Relaxed structures: Fm-3m CdO(100) on P42/mnm TiO2(100)

6 cells of CdO(100) on 5 of TiO2(100), with [001] along [010]; the film is strained by +4.8% and −2.5% in the plane and −0.5% along its normal. The learned potential PET-MAD placed the film on the substrate, for up to three pairs of terminations. DFT then relaxed up to 6 Å on each side of the interface, with the rest of the substrate held and the rest of the film rigid, and the same atoms of each slab alone.

The interface (60 Cd, 140 O and 40 Ti atoms), relaxed in r2SCAN+rVV10:
240
Lattice="0 4.5875 0 -14.787 0 0 0 0 56" pbc="T T F"
O -11.831 1.715 7.31
O -8.874 1.715 7.31
O -5.917 1.715 7.31
O -2.959 1.715 7.31
O -0.002 1.715 7.31
Ti -13.312 2.211 8.285
Ti -10.354 2.211 8.285
Ti -7.397 2.211 8.285
Ti -4.44 2.211 8.285
Ti -1.482 2.211 8.285
O -14.784 3.413 9.067
O -11.827 3.413 9.067
O -8.87 3.413 9.067
O -5.912 3.413 9.067
O -2.955 3.413 9.067
O -13.307 1.005 9.653
O -10.35 1.005 9.653
O -7.393 1.005 9.653
O -4.435 1.005 9.653
O -1.478 1.005 9.653
Ti -11.839 4.555 10.527
Ti -8.882 4.555 10.527
Ti -5.924 4.555 10.527
Ti -2.967 4.555 10.527
Ti -0.01 4.555 10.527
O -13.309 3.74 11.421
O -10.352 3.74 11.421
O -7.394 3.74 11.421
O -4.437 3.74 11.421
O -1.479 3.74 11.421
O -11.829 1.45 11.935
O -8.872 1.45 11.935
O -5.914 1.45 11.935
O -2.957 1.45 11.935
O 0 1.45 11.935
Ti -13.308 2.294 12.84
Ti -10.351 2.294 12.84
Ti -7.394 2.294 12.84
Ti -4.436 2.294 12.84
Ti -1.479 2.294 12.84
O -11.83 3.192 13.738
O -8.872 3.192 13.738
O -5.915 3.192 13.738
O -2.957 3.192 13.738
O 0 3.192 13.738
O -13.308 0.898 14.236
O -10.351 0.898 14.236
O -7.394 0.898 14.236
O -4.436 0.898 14.236
O -1.479 0.898 14.236
Ti -11.83 0 15.134
Ti -8.872 0 15.134
Ti -5.915 0 15.134
Ti -2.957 0 15.134
Ti 0 0 15.134
O -13.308 3.689 16.032
O -10.351 3.689 16.032
O -7.394 3.689 16.032
O -4.436 3.689 16.032
O -1.479 3.689 16.032
O -11.83 1.396 16.53
O -8.872 1.396 16.53
O -5.915 1.396 16.53
O -2.957 1.396 16.53
O 0 1.396 16.53
Ti -13.308 2.294 17.428
Ti -10.351 2.294 17.428
Ti -7.394 2.294 17.428
Ti -4.436 2.294 17.428
Ti -1.479 2.294 17.428
O -11.83 3.192 18.326
O -8.872 3.192 18.326
O -5.915 3.192 18.326
O -2.957 3.192 18.326
O 0 3.192 18.326
O -13.308 0.898 18.823
O -10.351 0.898 18.823
O -7.394 0.898 18.823
O -4.436 0.898 18.823
O -1.479 0.898 18.823
Ti -11.83 0 19.721
Ti -8.872 0 19.721
Ti -5.915 0 19.721
Ti -2.957 0 19.721
Ti 0 0 19.721
O -13.309 3.724 20.633
O -10.351 3.729 20.625
O -7.393 3.73 20.624
O -4.436 3.724 20.633
O -1.479 3.737 20.619
O -14.772 1.439 21.141
O -8.873 1.438 21.146
O -2.973 1.438 21.141
O -11.836 1.426 21.158
O -5.907 1.426 21.157
Ti -13.311 2.272 22.022
Ti -10.345 2.272 22.038
Ti -7.398 2.273 22.038
Ti -4.432 2.273 22.02
Ti -1.478 2.28 22.034
O -11.826 3.306 22.886
O -8.871 3.312 22.921
O -5.919 3.306 22.887
O -2.945 3.306 22.91
O -0.012 3.306 22.912
O -1.479 1.094 23.43
O -13.313 1.112 23.535
O -10.352 1.113 23.496
O -7.392 1.112 23.489
O -4.431 1.112 23.536
Ti -14.768 4.534 24.272
Ti -11.839 4.492 24.263
Ti -8.873 4.54 24.29
Ti -5.903 4.496 24.262
Ti -2.976 4.532 24.27
O -13.311 3.871 25.204
O -4.433 3.867 25.201
O -10.36 4.005 25.253
O -7.383 4.026 25.26
O -1.48 4.186 25.315
O -13.839 0.727 27.687
Cd -11.362 0.676 27.736
O -8.912 0.726 27.659
Cd -6.462 0.674 27.733
O -3.985 0.726 27.69
Cd -1.516 0.656 27.709
Cd -13.823 3.007 27.666
Cd -8.913 3.009 27.684
Cd -3.998 3.006 27.665
O -1.519 2.93 27.783
O -11.38 2.959 27.763
O -6.444 2.956 27.765
Cd -13.848 0.703 30.005
O -11.364 0.686 30.037
Cd -8.911 0.704 30.009
O -6.461 0.685 30.037
Cd -3.976 0.702 30.004
O -1.517 0.675 30.04
O -13.833 2.998 30.026
Cd -11.383 2.981 30.035
O -8.913 2.998 30.019
Cd -6.44 2.98 30.035
O -3.99 2.998 30.027
Cd -1.519 2.972 30.031
O -13.841 0.694 32.342
Cd -11.376 0.694 32.342
O -8.912 0.694 32.342
Cd -6.447 0.694 32.342
O -3.983 0.694 32.342
Cd -1.518 0.694 32.342
Cd -13.841 2.987 32.342
O -11.376 2.987 32.342
Cd -8.912 2.987 32.342
O -6.447 2.987 32.342
Cd -3.983 2.987 32.342
O -1.518 2.987 32.342
Cd -13.841 0.694 34.684
O -11.376 0.694 34.684
Cd -8.912 0.694 34.684
O -6.447 0.694 34.684
Cd -3.983 0.694 34.684
O -1.518 0.694 34.684
O -13.841 2.987 34.684
Cd -11.376 2.987 34.684
O -8.912 2.987 34.684
Cd -6.447 2.987 34.684
O -3.983 2.987 34.684
Cd -1.518 2.987 34.684
O -13.841 0.694 37.025
Cd -11.376 0.694 37.025
O -8.912 0.694 37.025
Cd -6.447 0.694 37.025
O -3.983 0.694 37.025
Cd -1.518 0.694 37.025
Cd -13.841 2.987 37.025
O -11.376 2.987 37.025
Cd -8.912 2.987 37.025
O -6.447 2.987 37.025
Cd -3.983 2.987 37.025
O -1.518 2.987 37.025
Cd -13.841 0.694 39.366
O -11.376 0.694 39.366
Cd -8.912 0.694 39.366
O -6.447 0.694 39.366
Cd -3.983 0.694 39.366
O -1.518 0.694 39.366
O -13.841 2.987 39.366
Cd -11.376 2.987 39.366
O -8.912 2.987 39.366
Cd -6.447 2.987 39.366
O -3.983 2.987 39.366
Cd -1.518 2.987 39.366
O -13.841 0.694 41.708
Cd -11.376 0.694 41.708
O -8.912 0.694 41.708
Cd -6.447 0.694 41.708
O -3.983 0.694 41.708
Cd -1.518 0.694 41.708
Cd -13.841 2.987 41.708
O -11.376 2.987 41.708
Cd -8.912 2.987 41.708
O -6.447 2.987 41.708
Cd -3.983 2.987 41.708
O -1.518 2.987 41.708
Cd -13.841 0.694 44.049
O -11.376 0.694 44.049
Cd -8.912 0.694 44.049
O -6.447 0.694 44.049
Cd -3.983 0.694 44.049
O -1.518 0.694 44.049
O -13.841 2.987 44.049
Cd -11.376 2.987 44.049
O -8.912 2.987 44.049
Cd -6.447 2.987 44.049
O -3.983 2.987 44.049
Cd -1.518 2.987 44.049
O -13.844 0.694 46.363
Cd -11.373 0.692 46.371
O -8.915 0.694 46.363
Cd -6.444 0.692 46.371
O -3.986 0.694 46.363
Cd -1.515 0.692 46.371
Cd -13.838 2.986 46.371
O -11.379 2.988 46.363
Cd -8.909 2.986 46.371
O -6.45 2.988 46.363
Cd -3.98 2.986 46.371
O -1.521 2.988 46.363
Cd -13.836 0.693 48.68
O -11.379 0.693 48.687
Cd -8.907 0.693 48.68
O -6.45 0.693 48.687
Cd -3.978 0.693 48.68
O -1.521 0.693 48.687
O -13.844 2.986 48.687
Cd -11.371 2.986 48.68
O -8.915 2.986 48.687
Cd -6.442 2.986 48.68
O -3.986 2.986 48.687
Cd -1.513 2.986 48.68

The strained slab of Fm-3m CdO(100) alone (60 Cd and 60 O atoms), relaxed in r2SCAN+rVV10:
120
Lattice="0 4.5875 0 -14.787 0 0 0 0 34.56" pbc="T T F"
O -13.843 0.704 6.782
Cd -11.372 0.703 6.801
O -8.914 0.704 6.782
Cd -6.443 0.704 6.8
O -3.985 0.704 6.782
Cd -1.514 0.704 6.8
Cd -13.836 2.997 6.8
O -11.379 2.997 6.782
Cd -8.908 2.997 6.801
O -6.45 2.997 6.782
Cd -3.978 2.997 6.801
O -1.521 2.997 6.781
Cd -13.839 0.704 9.106
O -11.377 0.704 9.109
Cd -8.91 0.704 9.106
O -6.448 0.704 9.109
Cd -3.981 0.704 9.106
O -1.519 0.704 9.109
O -13.842 2.997 9.109
Cd -11.375 2.997 9.106
O -8.913 2.997 9.109
Cd -6.446 2.997 9.106
O -3.984 2.997 9.109
Cd -1.517 2.997 9.106
O -13.84 0.704 11.427
Cd -11.376 0.704 11.427
O -8.912 0.704 11.427
Cd -6.447 0.704 11.427
O -3.982 0.704 11.427
Cd -1.518 0.704 11.427
Cd -13.84 2.998 11.427
O -11.376 2.998 11.427
Cd -8.912 2.998 11.427
O -6.447 2.998 11.427
Cd -3.982 2.998 11.427
O -1.518 2.998 11.427
Cd -13.84 0.704 13.768
O -11.376 0.704 13.768
Cd -8.912 0.704 13.768
O -6.447 0.704 13.768
Cd -3.982 0.704 13.768
O -1.518 0.704 13.768
O -13.84 2.998 13.768
Cd -11.376 2.998 13.768
O -8.912 2.998 13.768
Cd -6.447 2.998 13.768
O -3.982 2.998 13.768
Cd -1.518 2.998 13.768
O -13.84 0.704 16.11
Cd -11.376 0.704 16.11
O -8.912 0.704 16.11
Cd -6.447 0.704 16.11
O -3.982 0.704 16.11
Cd -1.518 0.704 16.11
Cd -13.84 2.998 16.11
O -11.376 2.998 16.11
Cd -8.912 2.998 16.11
O -6.447 2.998 16.11
Cd -3.982 2.998 16.11
O -1.518 2.998 16.11
Cd -13.84 0.704 18.451
O -11.376 0.704 18.451
Cd -8.912 0.704 18.451
O -6.447 0.704 18.451
Cd -3.982 0.704 18.451
O -1.518 0.704 18.451
O -13.84 2.998 18.451
Cd -11.376 2.998 18.451
O -8.912 2.998 18.451
Cd -6.447 2.998 18.451
O -3.982 2.998 18.451
Cd -1.518 2.998 18.451
O -13.84 0.704 20.792
Cd -11.376 0.704 20.792
O -8.912 0.704 20.792
Cd -6.447 0.704 20.792
O -3.982 0.704 20.792
Cd -1.518 0.704 20.792
Cd -13.84 2.998 20.792
O -11.376 2.998 20.792
Cd -8.912 2.998 20.792
O -6.447 2.998 20.792
Cd -3.982 2.998 20.792
O -1.518 2.998 20.792
Cd -13.84 0.704 23.134
O -11.376 0.704 23.134
Cd -8.912 0.704 23.134
O -6.447 0.704 23.134
Cd -3.982 0.704 23.134
O -1.518 0.704 23.134
O -13.84 2.998 23.134
Cd -11.376 2.998 23.134
O -8.912 2.998 23.134
Cd -6.447 2.998 23.134
O -3.982 2.998 23.134
Cd -1.518 2.998 23.134
O -13.844 0.704 25.447
O -8.915 0.704 25.447
O -3.986 0.704 25.447
O -11.379 2.998 25.447
O -6.45 2.998 25.447
O -1.521 2.998 25.447
Cd -11.373 0.703 25.456
Cd -6.444 0.703 25.456
Cd -1.515 0.703 25.456
Cd -13.838 2.996 25.456
Cd -8.908 2.996 25.456
Cd -3.979 2.996 25.456
Cd -13.835 0.703 27.764
O -11.379 0.703 27.771
Cd -8.906 0.703 27.764
O -6.45 0.703 27.771
Cd -3.977 0.703 27.764
O -1.521 0.703 27.771
O -13.844 2.996 27.771
Cd -11.371 2.997 27.764
O -8.915 2.996 27.771
Cd -6.442 2.997 27.764
O -3.986 2.996 27.771
Cd -1.513 2.997 27.764
